Relaxed structures from a DFT study of Y on Mo's site in free-standing monolayer 2H-MoSe2

They can include metastable forms and reference structures, such as a clean host or a free molecule. Learned potentials proposed many of the starting structures, and made any amorphous part.

A slab (Mo35Se72Y, charge +2, net moment 1 μB), relaxed in r2SCAN+rVV10:
108
Lattice="19.822 0 0 -9.911 17.1663 0 0 0 19" pbc="T T F"
Se 6.619 1.914 7.832
Se 9.911 1.916 7.826
Se 13.212 1.917 7.833
Se -0.005 2.152 7.8
Se 4.968 4.775 7.832
Se 8.265 4.771 7.83
Se 11.56 4.77 7.833
Se 14.858 4.771 7.832
Se -1.674 4.88 7.812
Se 1.68 4.865 7.821
Se 6.615 7.625 7.826
Se 9.911 7.626 7.833
Se 13.21 7.627 7.824
Se -3.312 7.653 7.829
Se 0.003 7.67 7.828
Se 3.316 7.654 7.825
Se -4.939 10.471 7.829
Se -1.642 10.495 7.822
Se 1.647 10.493 7.823
Se 4.942 10.469 7.828
Se 8.266 10.483 7.833
Se 11.561 10.481 7.832
Se -6.521 13.276 7.812
Se -3.267 13.333 7.828
Se 0.001 13.346 7.823
Se 3.27 13.332 7.829
Se 6.523 13.272 7.81
Se -8.049 16.085 7.8
Se 8.044 16.087 7.814
Se -4.857 16.188 7.821
Se -1.624 16.21 7.825
Se 1.627 16.211 7.828
Se 4.845 16.179 7.81
Se 3.3 1.905 7.859
Se 16.547 1.89 7.868
Se 9.911 13.384 7.868
Y 0.018 0.01 9.507
Mo 6.656 -0.001 9.493
Mo 9.912 0.01 9.491
Mo 13.176 0.002 9.493
Mo 4.969 2.868 9.494
Mo 8.267 2.866 9.492
Mo 11.559 2.859 9.492
Mo 14.87 2.863 9.494
Mo -1.667 3.036 9.497
Mo 1.684 3.002 9.497
Mo 6.616 5.726 9.492
Mo 9.912 5.722 9.492
Mo 13.213 5.729 9.492
Mo -3.323 5.754 9.493
Mo -0.001 5.777 9.494
Mo 3.327 5.764 9.493
Mo -1.653 8.605 9.491
Mo 1.659 8.602 9.491
Mo 4.965 8.578 9.492
Mo 8.256 8.581 9.492
Mo 11.569 8.577 9.492
Mo 14.858 8.578 9.491
Mo -6.589 11.412 9.493
Mo -3.285 11.431 9.491
Mo 0.003 11.445 9.491
Mo 3.29 11.43 9.491
Mo 6.59 11.409 9.493
Mo 9.915 11.446 9.494
Mo -8.114 14.203 9.497
Mo 8.115 14.197 9.498
Mo -4.908 14.277 9.494
Mo -1.631 14.302 9.491
Mo 1.633 14.3 9.491
Mo 4.913 14.28 9.494
Mo -6.468 17.123 9.497
Mo 6.443 17.095 9.497
Se 3.302 1.906 11.134
Se 16.544 1.892 11.125
Se 9.911 13.381 11.125
Se 6.621 1.914 11.154
Se 9.911 1.916 11.157
Se 13.21 1.917 11.153
Se -0.005 2.16 11.2
Se 4.969 4.777 11.154
Se 8.266 4.772 11.154
Se 11.56 4.77 11.151
Se 14.857 4.773 11.154
Se -1.675 4.884 11.177
Se 1.681 4.87 11.168
Se 6.615 7.625 11.157
Se 9.912 7.626 11.15
Se 13.211 7.627 11.159
Se -3.312 7.654 11.154
Se 0.003 7.672 11.156
Se 3.316 7.656 11.159
Se -4.938 10.47 11.154
Se -1.642 10.496 11.16
Se 1.647 10.494 11.159
Se 4.941 10.468 11.156
Se 8.266 10.481 11.153
Se 11.562 10.479 11.154
Se -6.518 13.273 11.177
Se -3.265 13.332 11.156
Se 0.001 13.345 11.159
Se 3.268 13.331 11.155
Se 6.52 13.269 11.18
Se -8.042 16.081 11.2
Se 8.037 16.083 11.187
Se -4.853 16.186 11.168
Se -1.623 16.209 11.158
Se 1.626 16.21 11.156
Se 4.841 16.177 11.179

A slab (Mo35Se72Y, net moment 1 μB), relaxed in r2SCAN+rVV10:
108
Lattice="19.822 0 0 -9.911 17.1663 0 0 0 19" pbc="T T F"
Se 6.615 1.909 7.836
Se 9.914 1.91 7.832
Se 13.211 1.909 7.835
Se 0.004 2.131 7.788
Se 4.964 4.769 7.836
Se 8.264 4.768 7.835
Se 11.563 4.768 7.833
Se 14.863 4.771 7.835
Se -1.67 4.857 7.824
Se 1.676 4.86 7.821
Se 3.314 7.65 7.829
Se 6.614 7.625 7.833
Se 9.914 7.625 7.834
Se 13.214 7.625 7.832
Se -3.307 7.65 7.827
Se 0.003 7.663 7.829
Se -4.935 10.47 7.827
Se -1.641 10.491 7.826
Se 1.65 10.491 7.826
Se 4.943 10.471 7.828
Se 8.262 10.482 7.836
Se 11.565 10.482 7.836
Se -6.531 13.283 7.819
Se -3.267 13.33 7.829
Se 0.005 13.342 7.826
Se 3.276 13.331 7.829
Se 6.54 13.285 7.822
Se -8.05 16.092 7.786
Se 8.068 16.098 7.789
Se -4.857 16.181 7.818
Se -1.624 16.205 7.828
Se 1.632 16.205 7.827
Se 4.869 16.184 7.824
Se 3.29 1.892 7.871
Se 16.534 1.898 7.865
Se 9.917 13.37 7.87
Mo 9.915 0 9.491
Mo 4.964 2.863 9.495
Mo 8.267 2.86 9.492
Mo 11.562 2.862 9.491
Mo 14.862 2.863 9.494
Mo -1.669 2.996 9.498
Mo 1.668 3.004 9.499
Mo 6.613 5.722 9.492
Mo 9.914 5.72 9.491
Mo 13.213 5.723 9.491
Mo -3.32 5.761 9.493
Mo 0.004 5.776 9.494
Mo 3.325 5.76 9.494
Mo -4.954 8.58 9.491
Mo -1.651 8.598 9.491
Mo 1.658 8.599 9.491
Mo 4.96 8.58 9.492
Mo 8.262 8.577 9.492
Mo 11.567 8.576 9.492
Mo -6.577 11.407 9.493
Mo -3.285 11.429 9.49
Mo 0.004 11.442 9.49
Mo 3.293 11.431 9.491
Mo 6.585 11.406 9.493
Mo 9.913 11.435 9.495
Mo -8.134 14.211 9.498
Mo 8.144 14.221 9.498
Mo -4.903 14.276 9.493
Mo -1.63 14.296 9.49
Mo 1.639 14.297 9.491
Mo 4.911 14.275 9.494
Mo -6.463 17.103 9.498
Mo 6.482 17.113 9.498
Y -9.898 17.16 9.504
Mo -3.256 17.158 9.493
Mo 3.261 17.161 9.492
Se 3.293 1.893 11.124
Se 16.531 1.9 11.127
Se 8.265 4.768 11.149
Se 11.563 4.768 11.149
Se 9.914 7.624 11.149
Se 11.567 10.48 11.15
Se 9.917 13.367 11.124
Se 6.618 1.909 11.15
Se 9.915 1.909 11.151
Se 13.208 1.91 11.15
Se 0.003 2.135 11.212
Se 4.965 4.771 11.152
Se 14.861 4.772 11.15
Se -1.671 4.861 11.166
Se 1.676 4.864 11.17
Se 6.614 7.625 11.151
Se 13.214 7.625 11.151
Se -3.307 7.652 11.155
Se 0.003 7.666 11.155
Se 3.313 7.652 11.156
Se -4.933 10.469 11.155
Se -1.641 10.492 11.154
Se 1.649 10.492 11.155
Se 4.941 10.47 11.156
Se 8.261 10.48 11.151
Se -6.527 13.28 11.17
Se -3.265 13.329 11.154
Se 0.004 13.342 11.154
Se 3.273 13.33 11.155
Se 6.537 13.282 11.169
Se -8.045 16.088 11.214
Se 8.063 16.096 11.212
Se -4.853 16.179 11.171
Se -1.622 16.204 11.155
Se 1.631 16.204 11.155
Se 4.865 16.183 11.165

A slab (Mo35Se72Y, net moment 3 μB), relaxed in r2SCAN+rVV10:
108
Lattice="19.822 0 0 -9.911 17.1663 0 0 0 19" pbc="T T F"
Se 6.613 1.912 7.84
Se 9.911 1.913 7.837
Se 13.209 1.912 7.84
Se 0.001 2.134 7.781
Se 4.961 4.773 7.84
Se 8.261 4.771 7.84
Se 11.56 4.771 7.84
Se 14.861 4.773 7.839
Se -1.671 4.861 7.822
Se 1.672 4.861 7.823
Se 6.611 7.629 7.838
Se 9.911 7.628 7.84
Se 13.211 7.629 7.837
Se -3.31 7.653 7.833
Se 0.001 7.666 7.835
Se 3.311 7.653 7.834
Se -4.939 10.475 7.833
Se -1.645 10.495 7.832
Se 1.647 10.495 7.833
Se 4.94 10.475 7.835
Se 8.259 10.485 7.841
Se 11.563 10.485 7.84
Se -6.538 13.29 7.822
Se -3.273 13.335 7.834
Se 0 13.346 7.832
Se 3.273 13.335 7.835
Se 6.538 13.29 7.824
Se -8.063 16.1 7.781
Se 8.063 16.101 7.781
Se -4.866 16.185 7.821
Se -1.629 16.209 7.833
Se 1.63 16.208 7.834
Se 4.866 16.185 7.823
Se 3.287 1.899 7.873
Se 16.535 1.899 7.872
Se 9.91 13.372 7.873
Y 0.001 0.001 9.501
Mo 9.911 0.003 9.497
Mo 4.963 2.866 9.498
Mo 8.263 2.863 9.497
Mo 11.559 2.863 9.497
Mo 14.859 2.866 9.497
Mo -1.667 3.007 9.499
Mo 1.667 3.007 9.499
Mo 6.61 5.726 9.498
Mo 9.911 5.723 9.497
Mo 13.212 5.726 9.497
Mo -3.319 5.761 9.497
Mo 0 5.775 9.498
Mo 3.32 5.761 9.498
Mo -4.957 8.584 9.496
Mo -1.654 8.602 9.496
Mo 1.655 8.602 9.497
Mo 4.957 8.583 9.498
Mo 8.258 8.58 9.498
Mo 11.564 8.58 9.497
Mo -6.582 11.413 9.497
Mo -3.29 11.434 9.495
Mo 0 11.445 9.496
Mo 3.29 11.434 9.497
Mo 6.583 11.413 9.499
Mo 9.911 11.437 9.499
Mo -8.141 14.22 9.499
Mo 8.141 14.221 9.5
Mo -4.911 14.281 9.497
Mo -1.635 14.3 9.496
Mo 1.635 14.3 9.497
Mo 4.91 14.28 9.499
Mo -6.473 17.107 9.499
Mo 6.474 17.108 9.499
Mo -3.263 17.162 9.497
Mo 3.263 17.163 9.497
Se 3.288 1.899 11.125
Se 16.534 1.9 11.125
Se 9.911 13.371 11.127
Se 6.614 1.912 11.155
Se 9.911 1.912 11.156
Se 13.208 1.912 11.155
Se 0 2.135 11.219
Se 4.961 4.773 11.156
Se 8.262 4.771 11.154
Se 11.561 4.771 11.154
Se 14.86 4.774 11.155
Se -1.672 4.863 11.174
Se 1.672 4.863 11.174
Se 6.611 7.629 11.157
Se 9.911 7.628 11.155
Se 13.212 7.629 11.156
Se -3.31 7.654 11.159
Se 0 7.668 11.159
Se 3.31 7.654 11.161
Se -4.938 10.475 11.159
Se -1.646 10.496 11.16
Se 1.645 10.495 11.161
Se 4.939 10.475 11.161
Se 8.259 10.484 11.156
Se 11.564 10.484 11.155
Se -6.536 13.289 11.173
Se -3.272 13.334 11.158
Se 0 13.345 11.16
Se 3.271 13.334 11.16
Se 6.536 13.289 11.175
Se -8.061 16.099 11.219
Se 8.063 16.101 11.219
Se -4.864 16.184 11.174
Se -1.628 16.208 11.16
Se 1.629 16.208 11.16
Se 4.865 16.185 11.174

A slab (Mo35Se72Y, charge +1, net moment 2 μB), relaxed in r2SCAN+rVV10:
108
Lattice="19.822 0 0 -9.911 17.1663 0 0 0 19" pbc="T T F"
Se 6.621 1.911 7.846
Se 9.913 1.912 7.842
Se 13.212 1.913 7.845
Se -0.002 2.147 7.806
Se 4.968 4.772 7.845
Se 8.265 4.769 7.846
Se 11.562 4.769 7.848
Se 14.86 4.768 7.845
Se -1.673 4.88 7.822
Se 1.681 4.866 7.828
Se 6.615 7.625 7.845
Se 9.913 7.624 7.846
Se 13.212 7.625 7.842
Se -3.31 7.652 7.843
Se 0.005 7.668 7.842
Se 3.316 7.652 7.84
Se -4.936 10.469 7.84
Se -1.642 10.493 7.839
Se 1.65 10.492 7.841
Se 4.942 10.469 7.84
Se 8.262 10.478 7.846
Se 11.566 10.477 7.846
Se -6.531 13.28 7.829
Se -3.267 13.33 7.841
Se 0.003 13.342 7.839
Se 3.273 13.328 7.842
Se 6.538 13.278 7.828
Se -8.042 16.088 7.779
Se 8.05 16.096 7.806
Se -4.855 16.182 7.829
Se -1.623 16.206 7.84
Se 1.629 16.207 7.843
Se 4.849 16.175 7.822
Se 3.3 1.897 7.87
Se 16.548 1.89 7.878
Se 9.918 13.36 7.87
Mo 9.913 0.006 9.505
Mo 13.179 -0.001 9.504
Mo 4.968 2.864 9.504
Mo 8.269 2.862 9.505
Mo 11.562 2.858 9.505
Mo 14.869 2.86 9.504
Mo -1.658 3.033 9.502
Mo 1.68 3.004 9.502
Mo 6.615 5.723 9.506
Mo 9.913 5.721 9.506
Mo 13.217 5.724 9.505
Mo -3.321 5.753 9.504
Mo 0.001 5.773 9.504
Mo 3.327 5.761 9.505
Mo -1.651 8.601 9.505
Mo 1.66 8.598 9.506
Mo 4.962 8.58 9.506
Mo 8.262 8.577 9.506
Mo 11.566 8.574 9.505
Mo 14.862 8.578 9.505
Mo -6.58 11.406 9.504
Mo -3.286 11.429 9.505
Mo 0.004 11.442 9.506
Mo 3.295 11.429 9.506
Mo 6.585 11.405 9.505
Mo 9.914 11.432 9.504
Mo -8.142 14.21 9.502
Mo 8.15 14.21 9.502
Mo -4.906 14.276 9.503
Mo -1.63 14.297 9.505
Mo 1.637 14.296 9.505
Mo 4.912 14.279 9.504
Y -9.875 17.145 9.497
Mo -6.466 17.113 9.501
Mo 6.456 17.086 9.502
Mo -3.257 17.162 9.504
Se 3.298 1.896 11.135
Se 16.55 1.889 11.126
Se 9.918 13.362 11.135
Se 6.62 1.911 11.163
Se 9.913 1.912 11.169
Se 13.213 1.913 11.164
Se -0.003 2.142 11.195
Se 4.967 4.771 11.164
Se 8.265 4.769 11.165
Se 11.563 4.768 11.162
Se 14.861 4.767 11.164
Se -1.673 4.877 11.185
Se 1.68 4.863 11.179
Se 6.615 7.625 11.167
Se 9.913 7.624 11.165
Se 13.212 7.625 11.168
Se -3.31 7.651 11.167
Se 0.004 7.666 11.168
Se 3.316 7.651 11.171
Se -4.936 10.47 11.169
Se -1.642 10.493 11.171
Se 1.65 10.492 11.171
Se 4.943 10.469 11.171
Se 8.263 10.479 11.164
Se 11.566 10.478 11.163
Se -6.533 13.282 11.177
Se -3.268 13.331 11.168
Se 0.003 13.342 11.171
Se 3.275 13.329 11.168
Se 6.54 13.28 11.179
Se -8.045 16.089 11.221
Se 8.054 16.098 11.196
Se -4.858 16.183 11.177
Se -1.625 16.206 11.169
Se 1.63 16.207 11.167
Se 4.851 16.176 11.185

A slab (Mo35Se72Y, charge +1), relaxed in r2SCAN+rVV10:
108
Lattice="19.822 0 0 -9.911 17.1663 0 0 0 19" pbc="T T F"
Se 6.609 1.913 7.84
Se 9.912 1.912 7.836
Se 13.201 1.911 7.836
Se 0.006 2.167 7.806
Se 4.961 4.766 7.84
Se 8.26 4.768 7.84
Se 11.558 4.771 7.837
Se 14.856 4.771 7.842
Se -1.681 4.869 7.833
Se 1.675 4.893 7.81
Se 6.612 7.626 7.836
Se 9.912 7.623 7.837
Se 13.209 7.625 7.835
Se -3.313 7.657 7.83
Se -0.001 7.673 7.834
Se 3.314 7.656 7.835
Se -4.936 10.468 7.83
Se -1.644 10.494 7.832
Se 1.649 10.498 7.831
Se 4.941 10.474 7.832
Se 8.256 10.475 7.836
Se 11.561 10.478 7.843
Se -6.534 13.275 7.832
Se -3.266 13.327 7.834
Se 0.006 13.344 7.831
Se 3.275 13.334 7.829
Se 6.55 13.286 7.839
Se -8.03 16.087 7.805
Se 8.077 16.106 7.809
Se -4.835 16.169 7.81
Se -1.623 16.207 7.835
Se 1.631 16.207 7.832
Se 4.871 16.193 7.839
Se 3.262 1.882 7.885
Se 16.523 1.915 7.856
Se 9.922 13.349 7.856
Y 0.027 0.013 9.501
Mo 9.914 0.004 9.497
Mo 13.167 0.003 9.498
Mo 4.95 2.857 9.499
Mo 8.262 2.858 9.498
Mo 11.558 2.866 9.498
Mo 14.854 2.857 9.498
Mo -1.696 2.995 9.499
Mo 1.653 3.06 9.5
Mo 6.607 5.724 9.498
Mo 9.91 5.72 9.497
Mo 13.208 5.726 9.498
Mo -3.328 5.772 9.498
Mo 0.006 5.782 9.499
Mo 3.321 5.757 9.498
Mo -1.657 8.602 9.498
Mo 1.656 8.607 9.498
Mo 4.961 8.583 9.498
Mo 8.262 8.574 9.498
Mo 11.564 8.574 9.498
Mo 14.862 8.58 9.498
Mo -6.575 11.398 9.498
Mo -3.289 11.429 9.497
Mo 0.002 11.444 9.497
Mo 3.293 11.437 9.497
Mo 6.587 11.4 9.498
Mo 9.902 11.434 9.498
Mo -8.166 14.198 9.499
Mo 8.181 14.237 9.499
Mo -4.9 14.279 9.498
Mo -1.629 14.295 9.497
Mo 1.641 14.298 9.497
Mo 4.905 14.275 9.498
Mo -6.433 17.067 9.5
Mo 6.51 17.131 9.499
Mo -3.264 17.162 9.498
Se 3.263 1.882 11.115
Se 16.523 1.916 11.141
Se 9.922 13.349 11.142
Se 6.609 1.912 11.156
Se 9.912 1.912 11.159
Se 13.2 1.911 11.16
Se 0.007 2.169 11.194
Se 4.962 4.766 11.157
Se 8.261 4.768 11.155
Se 11.558 4.771 11.158
Se 14.855 4.772 11.154
Se -1.681 4.87 11.164
Se 1.675 4.895 11.188
Se 6.612 7.627 11.159
Se 9.912 7.622 11.158
Se 13.209 7.625 11.16
Se -3.313 7.658 11.166
Se -0.001 7.674 11.162
Se 3.314 7.657 11.16
Se -4.935 10.467 11.166
Se -1.644 10.494 11.163
Se 1.649 10.498 11.163
Se 4.94 10.474 11.163
Se 8.256 10.474 11.16
Se 11.561 10.478 11.154
Se -6.533 13.275 11.165
Se -3.265 13.327 11.161
Se 0.006 13.344 11.163
Se 3.275 13.334 11.166
Se 6.549 13.286 11.158
Se -8.028 16.086 11.195
Se 8.075 16.105 11.19
Se -4.833 16.168 11.188
Se -1.623 16.206 11.16
Se 1.631 16.206 11.163
Se 4.87 16.193 11.157

A slab (Mo35Se72Y, charge +1, net moment 2 μB), relaxed in HSE06:
108
Lattice="19.6876 0 0 -9.8438 17.05 0 0 0 19" pbc="T T F"
Se 6.575 1.899 7.849
Se 9.844 1.9 7.846
Se 13.12 1.901 7.848
Se -0.008 2.145 7.811
Se 4.932 4.743 7.849
Se 8.207 4.739 7.849
Se 14.758 4.737 7.848
Se 1.666 4.835 7.829
Se -1.663 4.857 7.819
Se -3.291 7.603 7.847
Se 0.003 7.619 7.845
Se 3.291 7.602 7.843
Se 6.568 7.575 7.848
Se 9.844 7.573 7.849
Se 13.12 7.575 7.846
Se -4.905 10.401 7.843
Se -1.634 10.423 7.842
Se 1.636 10.422 7.843
Se 4.906 10.399 7.843
Se 8.203 10.407 7.849
Se 11.486 10.406 7.849
Se -6.489 13.193 7.832
Se -3.248 13.242 7.845
Se 3.247 13.238 7.845
Se 6.489 13.19 7.829
Se 0 13.253 7.842
Se -7.986 15.977 7.779
Se 7.982 15.984 7.811
Se -4.826 16.073 7.832
Se -1.617 16.097 7.844
Se 1.614 16.099 7.847
Se 4.806 16.062 7.818
Se 3.278 1.886 7.878
Se 16.439 1.876 7.894
Se 11.481 4.738 7.851
Se 9.849 13.268 7.877
Mo 9.842 0.007 9.501
Mo 4.935 2.849 9.501
Mo 8.211 2.845 9.501
Mo 11.482 2.839 9.501
Mo 14.759 2.845 9.501
Mo -1.645 3.04 9.501
Mo 1.673 2.994 9.501
Mo -3.297 5.715 9.501
Mo -0.004 5.738 9.501
Mo 3.3 5.724 9.501
Mo 6.568 5.686 9.501
Mo 9.843 5.684 9.501
Mo 13.126 5.687 9.501
Mo -1.642 8.545 9.501
Mo 1.647 8.542 9.501
Mo 4.925 8.523 9.501
Mo 8.204 8.519 9.501
Mo 11.486 8.516 9.501
Mo 14.759 8.523 9.501
Mo -6.537 11.331 9.501
Mo 6.536 11.33 9.501
Mo -3.267 11.354 9.501
Mo 0 11.366 9.501
Mo 3.27 11.352 9.501
Mo 9.844 11.352 9.501
Mo -8.085 14.111 9.5
Mo 8.087 14.104 9.501
Mo -4.876 14.182 9.501
Mo -1.622 14.202 9.501
Mo 1.623 14.2 9.501
Mo 4.873 14.185 9.501
Y -9.808 17.03 9.499
Mo -6.419 16.996 9.501
Mo -3.238 17.045 9.501
Mo 3.246 17.048 9.501
Mo 6.389 16.955 9.501
Se 3.278 1.886 11.124
Se 16.439 1.875 11.108
Se 9.849 13.268 11.124
Se 6.574 1.899 11.153
Se 9.844 1.9 11.157
Se 13.12 1.901 11.154
Se -0.008 2.144 11.19
Se 4.932 4.743 11.153
Se 8.207 4.739 11.154
Se 11.481 4.738 11.151
Se 14.758 4.737 11.154
Se 1.666 4.835 11.173
Se -1.663 4.856 11.184
Se -3.291 7.603 11.155
Se 0.003 7.619 11.157
Se 3.291 7.602 11.16
Se 6.568 7.575 11.155
Se 9.844 7.573 11.154
Se 13.12 7.575 11.157
Se -4.905 10.401 11.159
Se -1.634 10.424 11.16
Se 1.636 10.422 11.159
Se 4.906 10.399 11.16
Se 8.203 10.407 11.153
Se 11.486 10.407 11.153
Se -6.489 13.193 11.17
Se -3.249 13.242 11.157
Se 3.248 13.238 11.157
Se 6.49 13.19 11.173
Se 0 13.253 11.16
Se -7.987 15.978 11.221
Se 7.984 15.985 11.189
Se -4.826 16.073 11.17
Se -1.617 16.097 11.159
Se 1.614 16.099 11.155
Se 4.807 16.062 11.183

A slab (Mo35Se72Y, charge +1), relaxed in HSE06:
108
Lattice="19.6876 0 0 -9.8438 17.05 0 0 0 19" pbc="T T F"
Se 6.576 1.899 7.849
Se 9.845 1.899 7.846
Se 13.122 1.899 7.849
Se -0.006 2.149 7.811
Se 4.934 4.743 7.849
Se 8.209 4.738 7.848
Se 14.76 4.736 7.849
Se 1.667 4.837 7.83
Se -1.662 4.86 7.817
Se -3.291 7.603 7.847
Se 0.003 7.62 7.845
Se 3.292 7.603 7.842
Se 6.569 7.574 7.847
Se 9.845 7.572 7.849
Se 13.121 7.574 7.846
Se -4.905 10.402 7.844
Se -1.634 10.424 7.843
Se 1.635 10.422 7.844
Se 4.906 10.398 7.842
Se 8.203 10.406 7.849
Se 11.487 10.406 7.849
Se -6.491 13.193 7.835
Se -3.249 13.242 7.845
Se 3.246 13.237 7.846
Se 6.488 13.187 7.83
Se -0.001 13.253 7.843
Se -7.991 15.981 7.782
Se 7.979 15.981 7.812
Se -4.827 16.075 7.835
Se -1.616 16.097 7.844
Se 1.614 16.098 7.848
Se 4.804 16.059 7.818
Se 3.28 1.889 7.875
Se 16.443 1.873 7.896
Se 11.483 4.737 7.852
Se 9.847 13.265 7.876
Mo 9.842 0.006 9.502
Mo 4.936 2.848 9.501
Mo 8.212 2.845 9.501
Mo 11.483 2.839 9.502
Mo 14.762 2.844 9.502
Mo -1.642 3.044 9.501
Mo 1.678 2.994 9.5
Mo -3.295 5.715 9.501
Mo -0.004 5.739 9.501
Mo 3.302 5.725 9.501
Mo 6.57 5.686 9.501
Mo 9.845 5.683 9.501
Mo 13.127 5.686 9.501
Mo -1.642 8.545 9.501
Mo 1.648 8.542 9.501
Mo 4.926 8.523 9.501
Mo 8.205 8.518 9.501
Mo 11.486 8.515 9.501
Mo 14.759 8.524 9.502
Mo -6.537 11.33 9.502
Mo 6.536 11.328 9.501
Mo -3.267 11.355 9.502
Mo 0 11.366 9.502
Mo 3.27 11.352 9.501
Mo 9.846 11.351 9.501
Mo -8.091 14.115 9.501
Mo 8.09 14.1 9.501
Mo -4.875 14.182 9.502
Mo -1.623 14.202 9.502
Mo 1.622 14.199 9.502
Mo 4.871 14.183 9.502
Mo 6.386 16.95 9.501
Y -9.817 17.034 9.499
Mo -6.426 17 9.5
Mo -3.236 17.047 9.501
Mo 3.246 17.046 9.502
Se 3.279 1.889 11.126
Se 16.443 1.873 11.106
Se 9.847 13.266 11.126
Se 6.576 1.899 11.153
Se 9.845 1.9 11.157
Se 13.122 1.9 11.154
Se -0.006 2.148 11.188
Se 4.933 4.743 11.152
Se 8.209 4.738 11.154
Se 11.483 4.737 11.151
Se 14.76 4.736 11.154
Se 1.667 4.836 11.171
Se -1.662 4.859 11.185
Se -3.291 7.603 11.156
Se 0.004 7.619 11.157
Se 3.292 7.602 11.16
Se 6.569 7.574 11.155
Se 9.845 7.572 11.154
Se 13.121 7.574 11.157
Se -4.905 10.402 11.159
Se -1.634 10.424 11.16
Se 1.636 10.422 11.159
Se 4.906 10.398 11.16
Se 8.203 10.406 11.153
Se 11.487 10.406 11.153
Se -6.492 13.194 11.168
Se -3.249 13.243 11.158
Se 3.247 13.237 11.158
Se 6.489 13.188 11.172
Se -0.001 13.253 11.161
Se -7.992 15.982 11.218
Se 7.981 15.981 11.189
Se -4.828 16.075 11.167
Se -1.617 16.097 11.159
Se 1.614 16.098 11.156
Se 4.805 16.059 11.185

A slab (Mo35Se72Y, net moment 1 μB), relaxed in HSE06:
108
Lattice="19.6876 0 0 -9.8438 17.05 0 0 0 19" pbc="T T F"
Se 0 2.129 7.79
Se -1.662 4.831 7.835
Se 1.661 4.833 7.832
Se -3.287 7.602 7.846
Se 0 7.616 7.846
Se 3.288 7.602 7.845
Se -4.903 10.401 7.846
Se -1.633 10.422 7.846
Se 1.635 10.423 7.846
Se 4.904 10.402 7.846
Se -6.486 13.193 7.831
Se -3.246 13.241 7.847
Se 3.249 13.242 7.847
Se 6.489 13.195 7.833
Se 0.001 13.253 7.846
Se -7.99 15.98 7.789
Se 7.999 15.984 7.791
Se -4.824 16.07 7.831
Se -1.615 16.096 7.846
Se 1.617 16.096 7.846
Se 4.829 16.073 7.836
Se 3.268 1.883 7.883
Se 6.57 1.897 7.852
Se 9.844 1.898 7.851
Se 13.116 1.898 7.852
Se 16.417 1.888 7.881
Se 4.928 4.741 7.85
Se 8.206 4.738 7.852
Se 11.481 4.738 7.852
Se 14.758 4.742 7.852
Se 6.566 7.576 7.851
Se 9.844 7.575 7.852
Se 13.122 7.576 7.851
Se 8.202 10.411 7.851
Se 11.486 10.411 7.852
Se 9.846 13.278 7.884
Mo 9.845 0.001 9.503
Mo 4.93 2.847 9.501
Mo 8.207 2.843 9.502
Mo 11.48 2.844 9.503
Mo 14.757 2.847 9.502
Mo -1.662 2.985 9.501
Mo 1.655 2.991 9.5
Mo -3.299 5.724 9.502
Mo 0.001 5.739 9.501
Mo 3.298 5.723 9.501
Mo 6.566 5.685 9.502
Mo 9.843 5.684 9.503
Mo 13.121 5.686 9.503
Mo -4.922 8.524 9.503
Mo -1.643 8.542 9.503
Mo 1.643 8.542 9.502
Mo 4.922 8.525 9.502
Mo 8.203 8.521 9.503
Mo 11.485 8.521 9.503
Mo -6.534 11.332 9.502
Mo 6.536 11.332 9.502
Mo -3.266 11.354 9.503
Mo 0.001 11.366 9.503
Mo 3.267 11.356 9.503
Mo 9.843 11.357 9.502
Mo -8.077 14.114 9.501
Mo 8.081 14.121 9.501
Mo -4.872 14.18 9.502
Mo -1.622 14.201 9.503
Mo 1.625 14.201 9.503
Mo 4.874 14.179 9.502
Y -9.836 17.045 9.499
Mo -6.417 16.988 9.5
Mo -3.237 17.043 9.502
Mo 3.237 17.045 9.503
Mo 6.428 16.996 9.501
Se 3.267 1.883 11.117
Se 16.418 1.888 11.122
Se 9.847 13.279 11.118
Se 6.569 1.898 11.152
Se 9.844 1.898 11.155
Se 13.117 1.898 11.153
Se 0.001 2.128 11.209
Se 4.928 4.74 11.152
Se 8.205 4.737 11.153
Se 11.481 4.738 11.154
Se 14.759 4.741 11.153
Se -1.661 4.83 11.168
Se 1.661 4.832 11.17
Se -3.287 7.601 11.16
Se 0 7.614 11.159
Se 3.288 7.601 11.159
Se 6.566 7.576 11.154
Se 9.844 7.575 11.153
Se 13.122 7.576 11.155
Se -4.904 10.401 11.159
Se -1.633 10.422 11.16
Se 1.635 10.422 11.16
Se 4.905 10.402 11.159
Se 8.202 10.412 11.153
Se 11.485 10.412 11.152
Se -6.487 13.194 11.172
Se -3.247 13.241 11.158
Se 3.249 13.242 11.159
Se 6.49 13.195 11.171
Se 0.001 13.253 11.16
Se -7.991 15.981 11.211
Se 8.001 15.985 11.21
Se -4.825 16.071 11.171
Se -1.616 16.096 11.159
Se 1.617 16.096 11.16
Se 4.83 16.074 11.168
